Relaxed point defects in ScLiTi2O6 (R3)

Each is one defect in a periodic cell, named by the atoms that it adds and removes. Nearby atoms may have rearranged, and its site needn't be the most stable one. Unless it was free, the lattice is the bulk crystal's, which may come from another functional.

One O vacancy (Li8O47Sc8Ti16), relaxed in r2SCAN:
79
Lattice="5.0817 8.8017 0 5.0817 -8.8017 0 0 5.8678 -9.4248" pbc="T T T"
Sc 5.1 0.003 -9.153
Sc 5.085 8.818 -9.163
Sc 2.574 4.395 -9.135
Sc 7.608 4.431 -9.148
O 6.064 -1.535 -8.173
O 3.274 -0.064 -8.177
O 5.95 1.624 -8.18
O 3.512 2.843 -8.156
O 8.596 2.9 -8.162
O 0.771 4.339 -8.163
O 5.794 4.359 -8.16
O 8.432 6.047 -8.159
O 5.99 7.279 -8.155
O 3.236 8.79 -8.205
O 5.949 10.414 -8.162
O 3.387 6.008 -8.15
Ti 5.103 -2.946 -7.395
Ti 2.551 1.436 -7.36
Ti 7.625 1.529 -7.373
Ti 5.079 5.89 -7.354
Ti 2.559 7.419 -6.882
Ti 5.069 2.941 -6.789
Ti 7.677 7.3 -6.795
Ti 5.131 11.735 -6.784
O 4.081 1.598 -5.951
O 6.747 2.73 -5.961
O 9.64 4.52 -5.952
O 6.989 8.881 -5.971
O 4.083 10.432 -5.958
O 4.203 -1.664 -5.898
O 6.99 0.087 -5.949
O 1.679 2.712 -5.934
O 4.44 4.455 -5.93
O 6.607 6.011 -5.947
O 4.15 7.079 -5.929
Li 5.115 -0.002 -5.208
Li 7.609 4.4 -5.165
Li 5.081 8.788 -5.219
Li 2.655 4.222 -5.006
Sc 5.029 -2.904 -4.417
Sc 2.545 1.41 -4.442
Sc 7.629 1.469 -4.445
Sc 5.085 5.876 -4.441
O 6.056 -4.463 -3.47
O 3.24 -3 -3.456
O 5.966 -1.329 -3.475
O 8.591 -0.075 -3.454
O 0.73 1.416 -3.451
O 5.808 1.411 -3.459
O 3.395 3.059 -3.469
O 8.492 3.082 -3.465
O 6.041 4.316 -3.457
O 3.256 5.803 -3.458
O 5.943 7.48 -3.454
O 3.511 -0.101 -3.442
Ti 5.096 -5.852 -2.671
Ti 7.633 -1.459 -2.66
Ti 5.078 2.932 -2.671
Ti 2.526 -1.472 -2.638
Ti 5.08 0.002 -2.077
Ti 2.542 4.418 -2.067
Ti 7.625 4.394 -2.072
Ti 5.083 8.815 -2.073
O 6.738 -0.209 -1.251
O 1.528 3.084 -1.252
O 4.2 4.193 -1.254
O 4.201 -4.614 -1.249
O 6.988 -2.851 -1.236
O 4.082 -1.33 -1.239
O 1.658 -0.222 -1.239
O 4.438 1.54 -1.249
O 9.53 1.549 -1.243
O 6.608 3.073 -1.242
O 6.992 5.939 -1.236
O 4.069 7.491 -1.236
Li 5.092 -2.94 -0.459
Li 2.532 1.465 -0.51
Li 7.635 1.478 -0.462
Li 5.087 5.892 -0.463
